Relaxed structures from a DFT study of an O vacancy near the interface of orthorhombic Hf0.5Zr0.5O2(100) on amorphous SiO2

They can include metastable forms and reference structures, such as a clean host or a free molecule. Learned potentials proposed many of the starting structures, and made any amorphous part.

A periodic cell (Hf25O173Si37Zr25, charge -1, net moment 1 μB), relaxed in r2SCAN:
260
Lattice="11.3069 0 0 0.0483 11.343 0 0 0 25.8547" pbc="T T T"
O 2.966 5.835 0.087
O 9.701 7.951 0.052
O 11.193 10.238 0.051
O 6.724 0.987 0.179
O 4.971 7.548 0.226
O 7.288 8.785 0.245
O 9.28 1.894 0.26
O 0.391 6.773 0.294
O 2.469 10.876 0.359
Zr 9.101 4.11 0.912
Zr 2.427 1.849 0.962
Hf 1.087 4.959 0.962
Hf 3.573 9.23 1.027
Zr 11.278 8.579 1.225
Zr 4.673 5.667 1.297
Zr 6.842 10.603 1.306
Hf 10.461 0.632 1.436
Hf 5.917 2.758 1.367
Hf 8.213 7.334 1.457
O 8.819 10.776 1.741
O 4.25 1.594 1.771
O 10.932 3.638 1.782
O 6.595 6.151 1.796
O 1.861 8.43 1.861
O 7.666 3.316 2.428
O 5.264 10.118 2.396
O 0.932 1.105 2.461
O 2.022 3.428 2.451
O 9.011 5.519 2.491
O 3.18 5.625 2.644
O 9.883 7.944 2.605
O 4.139 7.98 2.693
O 11.04 10.251 2.691
O 6.473 1.029 2.769
O 5.224 4.08 2.906
O 0.674 6.137 2.926
O 7.438 8.838 2.894
O 9.777 1.633 3.113
O 2.986 10.769 3.062
Zr 4.584 0.527 3.616
Zr 0.244 2.874 3.614
Zr 7.092 5.183 3.621
Zr 2.417 7.353 3.617
Zr 9.259 9.743 3.714
Hf 7.93 1.852 4.024
Hf 3.415 4.113 4.01
Hf 10.268 6.324 4.012
Hf 5.636 8.617 3.965
Hf 1.246 10.914 3.989
O 3.492 2.023 4.46
O 10.332 4.248 4.519
O 5.783 6.572 4.48
O 1.227 8.82 4.496
O 8.094 11.138 4.547
O 0.503 1.314 5.041
O 5.063 10.365 5.042
O 7.293 3.586 5.089
O 2.745 5.841 5.126
O 9.553 8.134 5.071
O 1.674 3.586 5.24
O 8.504 5.842 5.253
O 3.919 8.12 5.278
O 10.705 10.415 5.282
O 6.177 1.325 5.353
O 4.681 4.276 5.705
O 0.177 6.549 5.713
O 6.965 8.838 5.673
O 2.464 11.111 5.74
O 9.166 2.037 5.768
Zr 2.312 1.835 6.285
Zr 9.104 4.098 6.303
Zr 4.582 6.374 6.262
Zr 0.069 8.656 6.263
Zr 6.855 10.918 6.29
Hf 10.368 0.661 6.613
Hf 8.127 7.451 6.585
Hf 3.65 9.71 6.616
Hf 5.868 2.918 6.656
Hf 1.361 5.166 6.654
O 6.435 6.253 7.114
O 1.921 8.587 7.138
O 4.14 1.768 7.194
O 10.955 4.001 7.177
O 8.679 10.866 7.19
O 0.824 1.161 7.611
O 7.627 3.462 7.748
O 3.142 5.686 7.704
O 9.89 7.984 7.654
O 5.404 10.266 7.671
O 11.038 10.244 7.835
O 1.998 3.421 7.95
O 8.781 5.719 7.863
O 4.28 8.015 7.879
O 6.534 1.189 7.996
O 7.512 8.595 8.338
O 9.766 1.783 8.442
O 5.237 3.99 8.43
O 0.75 6.296 8.351
O 3.066 10.847 8.394
Zr 6.942 5.259 8.917
Zr 2.506 7.464 8.878
Zr 9.219 9.771 8.89
Zr 4.746 0.677 8.967
Zr 0.179 2.919 8.957
Hf 1.216 10.861 9.145
Hf 10.208 6.461 9.185
Hf 3.423 4.084 9.346
Hf 5.7 8.744 9.293
Hf 7.93 1.968 9.359
O 5.692 6.648 9.698
O 1.21 8.802 9.66
O 10.307 4.393 9.835
O 3.531 2.007 10.001
O 8.288 11.313 9.993
O 0.636 1.246 10.122
O 9.607 8.194 10.249
O 2.726 5.863 10.274
O 5.157 10.5 10.272
O 7.297 3.742 10.434
O 8.409 6.02 10.418
O 10.714 10.419 10.373
O 6.188 1.495 10.65
O 1.597 3.584 10.644
O 3.892 8.246 10.566
O 11.314 6.587 11.03
O 7.022 8.986 10.96
O 4.658 4.334 11.067
O 2.258 10.869 11.137
O 9.162 2.246 11.165
Zr 2.181 1.59 11.521
Zr 9.045 4.32 11.505
Zr 4.46 6.443 11.463
Zr 0.146 8.708 11.453
Hf 9.992 0.45 11.676
Zr 6.751 10.999 11.692
Hf 8.244 7.601 11.846
Hf 1.233 5.304 11.862
Hf 5.907 3.083 12.116
O 6.395 6.414 12.174
O 1.838 8.267 12.311
Hf 3.364 9.548 12.307
O 10.866 4.032 12.535
O 0.267 1.516 12.624
O 8.475 11.144 12.619
O 3.008 5.841 12.854
O 9.9 8.224 12.897
O 3.475 1.019 12.98
O 8.788 5.85 13.013
O 10.989 10.374 12.96
O 5.176 10.417 13.105
O 6.09 1.304 13.16
O 7.451 3.846 13.248
O 4.624 7.779 13.207
O 1.895 3.307 13.284
Si 0.28 2.905 13.423
O 4.536 3.453 13.598
Si 6.118 7.281 13.587
O 7.302 8.33 13.551
Si 4.797 0.532 13.793
O 0.795 5.889 13.795
Si 10.349 9.321 14.026
Si 7.818 5.189 14.156
O 2.719 9.899 14.186
Si 2.276 6.153 14.339
Si 3.162 3.538 14.397
O 6.502 6.065 14.639
O 0.315 8.758 14.836
O 11.043 2.709 14.885
O 9.216 9.632 15.142
O 2.884 4.912 15.196
O 2.543 7.471 15.211
Si 1.89 8.96 15.184
O 4.753 0.681 15.424
O 2.852 2.373 15.488
O 8.705 4.987 15.492
O 0.368 0.296 15.976
Si 11.072 1.772 16.198
Si 4.089 1.838 16.375
O 9.537 7.36 16.448
O 5.054 3.151 16.548
O 9.52 1.575 16.606
Si 9.231 8.95 16.625
Si 9.426 5.771 16.722
O 1.806 9.568 16.709
O 10.82 5.013 17.058
Si 0.561 10.502 17.15
O 0.556 2.627 17.32
O 7.498 3.058 17.337
O 7.801 9.14 17.42
O 10.465 9.687 17.402
Si 6.037 3.566 17.762
O 3.656 1.402 17.883
Si 8.709 2.159 17.87
Si 11.096 3.808 18.123
O 6.094 5.145 18.149
O 8.64 5.564 18.103
O 0.861 11.34 18.506
O 8.102 0.923 18.699
O 9.745 3.093 18.71
Si 7.093 8.898 18.887
Si 7.342 5.793 18.998
O 5.559 2.727 19.059
O 5.48 9.046 19.17
O 0.682 4.319 19.34
O 7.325 7.364 19.293
Si 4.242 1.833 19.352
O 1.308 6.887 19.683
O 7.813 9.928 19.903
Si 8.463 0.033 19.994
O 0.59 9.352 20.048
Si 0.334 10.928 19.979
O 4.687 0.505 20.131
O 10.085 11.212 20.119
O 3.293 2.644 20.403
O 7.48 5.025 20.403
Si 1.179 5.427 20.375
O 3.117 8.71 20.418
Si 1.58 8.219 20.572
Si 4.725 8.774 20.606
O 2.648 5.087 20.92
O 1.012 0.402 21.145
O 5.091 4.333 21.222
O 7.98 0.832 21.284
O 5.242 7.42 21.332
Si 3.573 3.891 21.443
Si 4.69 0.136 21.716
Si 6.605 4.582 21.685
O 0.19 5.524 21.656
O 5.113 9.919 21.69
O 1.099 7.931 22.095
O 7.252 3.224 22.241
O 3.268 0.355 22.385
Si 7.237 1.632 22.437
O 5.73 1.063 22.532
Si 1.698 0.606 22.58
O 6.553 5.74 22.815
Si 0.479 6.612 22.837
Si 5.508 6.982 22.878
O 3.359 3.657 23.034
O 1.4 2.093 23.142
O 4.128 6.598 23.603
O 10.433 6.787 23.689
O 6.194 8.173 23.744
O 1.226 10.882 23.688
O 8.065 1.367 23.798
O 1.651 6.154 23.828
Si 2.488 2.829 24.136
Si 2.884 6.845 24.648
O 3.331 1.739 24.961
O 2.71 8.369 25.147
Si 7.878 1.858 25.305
Si 10.199 6.439 25.279
Si 5.902 8.59 25.268
Si 1.145 11.064 25.283
O 1.816 3.548 25.47
O 10.689 4.799 25.52
O 7.321 3.355 25.642
O 5.215 10.016 25.631
O 0.6 1.196 25.78
O 8.627 5.885 25.764

A periodic cell (Hf25O173Si37Zr25, charge +2), relaxed in r2SCAN:
260
Lattice="11.3069 0 0 0.0483 11.343 0 0 0 25.8547" pbc="T T T"
O 5.227 9.823 -0.001
O 11.175 10.271 0.066
O 6.668 1.05 0.239
O 2.444 10.877 0.207
O 9.23 1.925 0.343
O 0.436 6.725 0.391
O 6.244 7.37 0.418
Zr 2.377 1.867 0.982
Zr 8.949 4.195 0.95
Hf 0.919 4.873 1.159
Zr 4.631 6.239 1.206
Hf 8.236 7.542 1.162
Zr 11.316 8.597 1.242
Hf 3.571 9.557 1.297
Zr 6.86 10.695 1.367
Hf 10.433 0.629 1.465
Hf 5.96 2.793 1.548
O 6.116 4.968 1.627
O 4.204 1.668 1.796
O 1.9 8.492 1.841
O 8.798 10.81 1.851
O 10.733 3.753 1.954
O 0.896 1.091 2.488
O 7.771 3.224 2.538
O 1.887 3.4 2.5
O 3.167 5.545 2.452
O 8.552 5.758 2.499
O 4.224 7.929 2.535
O 9.85 7.944 2.516
O 5.268 10.214 2.518
O 11.032 10.22 2.69
O 6.459 1.095 2.765
O 7.375 8.729 2.767
O 0.632 6.15 2.972
O 2.967 10.76 2.982
O 9.791 1.557 3.191
O 5.202 3.548 3.326
Zr 2.388 7.315 3.599
Zr 4.615 0.628 3.719
Zr 0.159 2.82 3.726
Zr 6.906 4.977 3.687
Zr 9.254 9.709 3.724
Hf 3.343 4.041 4.005
Hf 10.153 6.307 4.011
Hf 5.641 8.644 3.983
Hf 1.217 10.894 4.019
Hf 7.957 1.784 4.1
O 5.762 6.518 4.241
O 3.302 1.946 4.479
O 10.215 4.252 4.505
O 1.222 8.763 4.451
O 7.999 11.06 4.521
O 2.7 5.812 5.035
O 9.489 8.08 5.025
O 0.447 1.265 5.096
O 7.249 3.534 5.129
O 4.992 10.371 5.07
O 8.391 5.814 5.209
O 3.914 8.077 5.184
O 6.106 1.291 5.34
O 1.597 3.564 5.258
O 10.675 10.359 5.261
O 6.903 8.78 5.62
O 4.592 4.264 5.741
O 0.085 6.505 5.681
O 2.401 11.05 5.732
O 9.138 2.004 5.798
Zr 9.043 4.096 6.348
Zr 4.498 6.335 6.283
Zr 11.337 8.604 6.28
Zr 6.792 10.893 6.337
Zr 2.244 1.806 6.35
Hf 8.067 7.409 6.599
Hf 3.598 9.669 6.629
Hf 10.326 0.608 6.67
Hf 5.788 2.89 6.705
Hf 1.283 5.144 6.66
O 6.364 6.199 7.044
O 1.887 8.511 7.085
O 4.086 1.724 7.193
O 10.897 3.974 7.171
O 8.636 10.807 7.153
O 3.08 5.673 7.648
O 9.847 7.938 7.621
O 0.787 1.113 7.657
O 7.574 3.423 7.75
O 5.363 10.216 7.684
O 8.718 5.692 7.843
O 4.239 7.967 7.833
O 10.997 10.2 7.833
O 6.476 1.153 7.972
O 1.936 3.401 7.953
O 0.699 6.269 8.33
O 7.457 8.541 8.29
O 9.724 1.734 8.434
O 5.18 3.948 8.43
O 3.016 10.79 8.373
Zr 6.897 5.211 8.942
Zr 2.47 7.423 8.889
Zr 9.16 9.727 8.907
Zr 4.706 0.625 9.004
Zr 0.133 2.881 8.997
Hf 10.167 6.419 9.196
Hf 1.174 10.832 9.18
Hf 5.657 8.697 9.307
Hf 7.888 1.918 9.38
Hf 3.374 4.015 9.391
O 1.172 8.77 9.626
O 5.651 6.6 9.66
O 10.267 4.356 9.825
O 8.192 11.257 9.919
O 3.464 1.953 9.987
O 0.552 1.213 10.172
O 2.688 5.814 10.25
O 9.577 8.15 10.224
O 5.093 10.45 10.291
O 7.261 3.706 10.43
O 8.374 5.978 10.403
O 10.66 10.38 10.367
O 3.86 8.189 10.519
O 6.139 1.452 10.641
O 1.56 3.539 10.654
O 7.004 8.946 10.908
O 11.28 6.543 11.018
O 9.132 2.198 11.146
O 4.624 4.285 11.061
O 2.216 10.842 11.129
Zr 9.008 4.282 11.521
Zr 4.421 6.396 11.462
Zr 0.128 8.667 11.452
Zr 2.143 1.553 11.568
Hf 10.032 0.432 11.697
Zr 6.731 10.956 11.7
Hf 8.227 7.573 11.847
Hf 1.195 5.271 11.889
O 6.36 6.395 12.146
Hf 5.883 3.047 12.157
O 1.832 8.22 12.261
Hf 3.355 9.515 12.305
O 10.834 3.991 12.556
O 8.476 11.099 12.56
O 0.254 1.496 12.684
O 2.984 5.806 12.847
O 9.887 8.21 12.885
O 11.015 10.337 12.937
O 3.48 0.995 12.966
O 8.763 5.833 12.987
O 5.167 10.386 13.103
O 6.085 1.267 13.165
O 7.445 3.831 13.243
O 4.597 7.763 13.169
O 1.88 3.29 13.295
Si 0.264 2.894 13.483
O 7.269 8.324 13.51
O 4.522 3.438 13.598
Si 6.091 7.264 13.566
Si 4.789 0.495 13.81
O 0.781 5.868 13.802
Si 10.369 9.298 14.021
O 2.702 9.877 14.149
Si 7.813 5.181 14.162
Si 2.266 6.131 14.347
Si 3.152 3.519 14.416
O 6.489 6.056 14.616
O 0.334 8.717 14.809
O 11.066 2.71 14.954
O 9.257 9.666 15.125
O 2.877 4.896 15.202
O 2.566 7.456 15.185
Si 1.9 8.938 15.179
O 4.731 0.643 15.431
O 2.86 2.351 15.494
O 8.733 5.005 15.467
O 0.451 0.33 16.064
Si 11.13 1.794 16.293
Si 4.098 1.82 16.39
O 9.551 7.392 16.413
O 5.102 3.104 16.526
Si 9.28 8.988 16.615
O 9.588 1.571 16.72
Si 9.459 5.802 16.696
O 1.845 9.545 16.692
O 10.856 5.05 17.041
Si 0.63 10.49 17.192
O 0.61 2.679 17.395
O 7.538 3.057 17.372
O 7.856 9.245 17.378
O 10.527 9.685 17.406
Si 6.062 3.557 17.75
O 3.642 1.433 17.901
Si 8.762 2.204 17.954
O 6.099 5.147 18.089
O 8.657 5.585 18.058
Si 11.14 3.889 18.156
O 0.991 11.234 18.583
O 8.146 1.001 18.826
O 9.792 3.179 18.758
Si 7.167 8.978 18.841
Si 7.339 5.834 18.912
O 5.551 2.76 19.065
O 7.288 7.41 19.136
O 5.579 9.262 19.151
O 0.729 4.463 19.349
Si 4.227 1.883 19.365
O 1.33 7.027 19.81
O 7.976 9.906 19.894
Si 8.554 0.038 20.052
Si 0.437 11.007 20.08
O 4.616 0.547 20.161
O 10.184 11.29 20.151
O 7.507 5.088 20.33
Si 1.332 5.512 20.384
O 3.323 2.709 20.453
O 3.268 8.749 20.464
O 0.724 9.482 20.459
Si 4.872 8.932 20.588
Si 1.742 8.292 20.742
O 2.864 5.205 20.78
O 1.088 0.658 21.139
O 5.564 7.605 21.221
O 5.207 4.311 21.348
O 8.03 0.737 21.394
Si 3.656 3.976 21.439
Si 6.743 4.622 21.661
O 5.184 10.042 21.744
Si 4.7 0.246 21.751
O 0.524 5.46 21.799
O 7.445 3.272 22.195
O 1.444 7.871 22.293
Si 7.292 1.685 22.427
O 3.3 0.429 22.508
O 5.738 1.24 22.501
Si 1.728 0.742 22.6
Si 5.739 7.102 22.736
O 6.747 5.833 22.757
O 3.31 3.817 23.036
Si 0.786 6.549 22.967
O 1.444 2.177 23.297
O 4.253 6.752 23.255
O 1.145 10.976 23.638
O 10.681 6.707 23.735
O 6.291 8.267 23.738
O 8.031 1.415 23.851
O 1.881 6.125 24.097
Si 2.541 2.988 24.203
Si 3.37 6.523 24.572
O 3.426 1.954 25.075
Si 1.058 11.136 25.224
Si 7.845 1.891 25.343
Si 10.308 6.403 25.281
Si 6.227 8.682 25.268
O 3.982 5.291 25.459
O 1.844 3.661 25.608
O 10.638 4.752 25.615
O 7.285 3.388 25.71
O 8.664 5.956 25.737
O 3.549 7.721 25.697
O 0.57 1.252 25.809
O 9.806 7.979 25.8
O 7.634 9.304 25.843

A periodic cell (Hf25O173Si37Zr25), relaxed in r2SCAN:
260
Lattice="11.3069 0 0 0.0483 11.343 0 0 0 25.8547" pbc="T T T"
O 5.23 7.219 0.042
O 9.694 7.957 0.017
O 11.177 10.269 0.044
O 2.989 5.828 0.13
O 6.71 0.969 0.159
O 7.301 8.813 0.215
O 9.257 1.899 0.298
O 0.37 6.774 0.336
O 2.423 10.961 0.353
Zr 2.43 1.873 0.949
Hf 1.096 4.958 0.942
Zr 9.097 4.109 0.959
Zr 11.276 8.601 1.207
Hf 3.514 9.42 1.177
Zr 4.72 5.664 1.304
Zr 6.842 10.603 1.287
Hf 10.453 0.628 1.448
Hf 5.92 2.745 1.382
Hf 8.219 7.37 1.399
O 4.247 1.579 1.776
O 10.905 3.678 1.822
O 8.8 10.748 1.75
O 6.631 6.147 1.921
O 1.828 8.469 1.917
O 2.014 3.443 2.444
O 0.936 1.102 2.464
O 7.682 3.319 2.45
O 5.31 10.141 2.453
O 8.926 5.59 2.586
O 9.886 7.929 2.568
O 4.168 7.982 2.637
O 3.24 5.621 2.682
O 11.028 10.246 2.696
O 6.478 1.045 2.768
O 0.709 6.125 2.948
O 7.454 8.715 2.916
O 5.272 4.043 2.971
O 2.997 10.731 3.01
O 9.783 1.626 3.12
Zr 4.621 0.54 3.647
Zr 0.26 2.862 3.627
Zr 2.444 7.342 3.611
Zr 7.069 5.119 3.683
Zr 9.265 9.706 3.731
Hf 7.948 1.819 4.035
Hf 3.416 4.107 4.03
Hf 10.317 6.302 4.021
Hf 5.64 8.606 3.973
Hf 1.25 10.893 3.991
O 3.484 2.01 4.456
O 10.328 4.24 4.524
O 5.821 6.547 4.477
O 1.244 8.803 4.513
O 8.083 11.107 4.531
O 0.506 1.294 5.042
O 7.291 3.552 5.084
O 2.747 5.832 5.144
O 9.569 8.099 5.06
O 5.056 10.349 5.053
O 1.674 3.572 5.241
O 8.472 5.834 5.229
O 6.168 1.301 5.349
O 3.94 8.094 5.26
O 10.709 10.395 5.279
O 4.691 4.265 5.713
O 0.175 6.525 5.736
O 6.972 8.822 5.668
O 2.477 11.095 5.716
O 9.167 2.02 5.775
Zr 2.309 1.817 6.296
Zr 9.112 4.088 6.318
Zr 4.577 6.36 6.294
Zr 0.08 8.639 6.278
Zr 6.854 10.898 6.306
Hf 10.37 0.642 6.626
Hf 8.128 7.436 6.6
Hf 3.651 9.693 6.624
Hf 5.859 2.891 6.68
Hf 1.368 5.148 6.675
O 6.436 6.238 7.113
O 1.932 8.564 7.136
O 4.138 1.747 7.194
O 10.954 3.981 7.176
O 8.684 10.844 7.18
O 0.832 1.14 7.615
O 7.628 3.444 7.74
O 3.154 5.666 7.714
O 9.893 7.966 7.653
O 5.407 10.245 7.677
O 11.042 10.228 7.837
O 8.787 5.701 7.854
O 4.286 7.992 7.868
O 6.531 1.172 7.994
O 1.997 3.405 7.951
O 7.514 8.575 8.33
O 9.769 1.763 8.438
O 5.24 3.964 8.433
O 0.758 6.277 8.359
O 3.066 10.827 8.383
Zr 6.947 5.237 8.929
Zr 2.512 7.449 8.895
Zr 9.22 9.754 8.9
Zr 4.749 0.656 8.983
Zr 0.181 2.901 8.971
Hf 10.214 6.443 9.193
Hf 1.219 10.846 9.158
Hf 5.705 8.723 9.303
Hf 7.935 1.946 9.369
Hf 3.425 4.061 9.365
O 5.697 6.627 9.692
O 1.211 8.787 9.656
O 10.31 4.375 9.832
O 3.527 1.986 9.999
O 8.28 11.293 9.977
O 0.627 1.23 10.133
O 9.611 8.176 10.246
O 2.728 5.844 10.278
O 5.151 10.479 10.28
O 7.303 3.724 10.433
O 8.414 6.001 10.414
O 10.715 10.402 10.376
O 6.189 1.476 10.65
O 1.602 3.565 10.645
O 3.897 8.224 10.552
O 7.029 8.97 10.949
O 11.315 6.569 11.033
O 4.664 4.316 11.066
O 2.261 10.856 11.134
O 9.169 2.227 11.161
Zr 2.183 1.574 11.536
Zr 9.048 4.304 11.513
Zr 4.461 6.425 11.468
Zr 0.151 8.691 11.462
Hf 10.014 0.438 11.686
Zr 6.756 10.983 11.701
Hf 8.251 7.587 11.85
Hf 1.237 5.29 11.873
Hf 5.913 3.068 12.132
O 6.397 6.406 12.169
O 1.851 8.249 12.297
Hf 3.374 9.536 12.313
O 10.87 4.015 12.538
O 0.276 1.505 12.64
O 8.485 11.13 12.608
O 3.015 5.828 12.857
O 9.903 8.216 12.898
O 3.489 1.006 12.976
O 8.791 5.84 13.009
O 11.001 10.359 12.96
O 5.186 10.407 13.112
O 6.101 1.291 13.163
O 7.46 3.839 13.25
O 4.628 7.775 13.196
O 1.9 3.301 13.284
Si 0.286 2.897 13.44
O 7.304 8.326 13.541
O 4.54 3.443 13.597
Si 6.121 7.275 13.584
Si 4.807 0.523 13.803
O 0.802 5.88 13.797
Si 10.356 9.311 14.033
Si 7.826 5.185 14.164
O 2.719 9.89 14.175
Si 2.283 6.144 14.346
Si 3.167 3.53 14.403
O 6.505 6.06 14.634
O 0.325 8.74 14.828
O 11.054 2.711 14.902
O 9.226 9.634 15.143
O 2.89 4.904 15.2
O 2.557 7.466 15.206
Si 1.897 8.951 15.184
O 4.761 0.682 15.429
O 2.853 2.36 15.484
O 8.715 4.995 15.495
O 0.377 0.305 15.992
Si 11.073 1.777 16.221
Si 4.094 1.842 16.379
O 9.541 7.369 16.444
O 5.047 3.166 16.539
O 9.517 1.579 16.616
Si 9.24 8.959 16.633
Si 9.429 5.783 16.731
O 1.818 9.565 16.7
O 10.82 5.02 17.069
Si 0.578 10.5 17.155
O 0.548 2.633 17.348
O 7.491 3.084 17.312
O 7.813 9.162 17.425
O 10.482 9.688 17.402
Si 6.033 3.595 17.749
O 3.66 1.412 17.885
Si 8.69 2.179 17.864
Si 11.082 3.818 18.143
O 6.094 5.172 18.141
O 8.637 5.587 18.109
O 0.903 11.315 18.517
O 8.055 0.956 18.693
O 9.722 3.108 18.712
Si 7.09 8.927 18.887
O 5.554 2.762 19.049
Si 7.337 5.821 19
O 5.474 9.082 19.15
Si 4.247 1.861 19.349
O 7.318 7.392 19.295
O 0.651 4.333 19.371
O 1.26 6.91 19.702
O 7.804 9.961 19.906
Si 8.449 0.07 19.982
Si 0.321 10.945 19.979
O 4.705 0.542 20.133
O 0.538 9.368 20.114
O 10.077 11.272 20.061
O 3.29 2.665 20.401
O 7.477 5.053 20.408
Si 1.179 5.444 20.386
O 3.091 8.738 20.382
Si 1.561 8.239 20.585
Si 4.702 8.801 20.574
O 2.673 5.123 20.877
O 0.993 0.435 21.142
O 5.097 4.347 21.223
O 7.995 0.874 21.283
O 5.223 7.445 21.293
Si 3.575 3.922 21.424
Si 4.692 0.16 21.711
Si 6.602 4.619 21.692
O 0.252 5.512 21.716
O 5.079 9.937 21.672
O 1.135 7.937 22.124
O 7.242 3.26 22.267
O 3.267 0.393 22.382
Si 7.239 1.663 22.434
O 5.742 1.067 22.542
Si 1.696 0.635 22.564
O 6.531 5.79 22.811
Si 5.487 7.039 22.846
Si 0.519 6.625 22.874
O 3.341 3.702 23.02
O 1.397 2.114 23.147
O 4.084 6.672 23.547
O 10.445 6.775 23.699
O 6.166 8.266 23.682
O 1.217 10.915 23.682
O 8.073 1.4 23.801
O 1.653 6.229 23.934
Si 2.491 2.859 24.118
Si 2.944 6.878 24.709
O 3.341 1.78 24.959
Si 7.872 1.865 25.307
Si 10.208 6.43 25.28
O 2.84 8.372 25.313
Si 5.904 8.508 25.252
Si 1.1 11.129 25.264
O 1.81 3.565 25.46
O 10.683 4.791 25.533
O 7.314 3.355 25.678
O 5.158 9.876 25.745
O 0.554 1.248 25.785
O 8.635 5.875 25.81
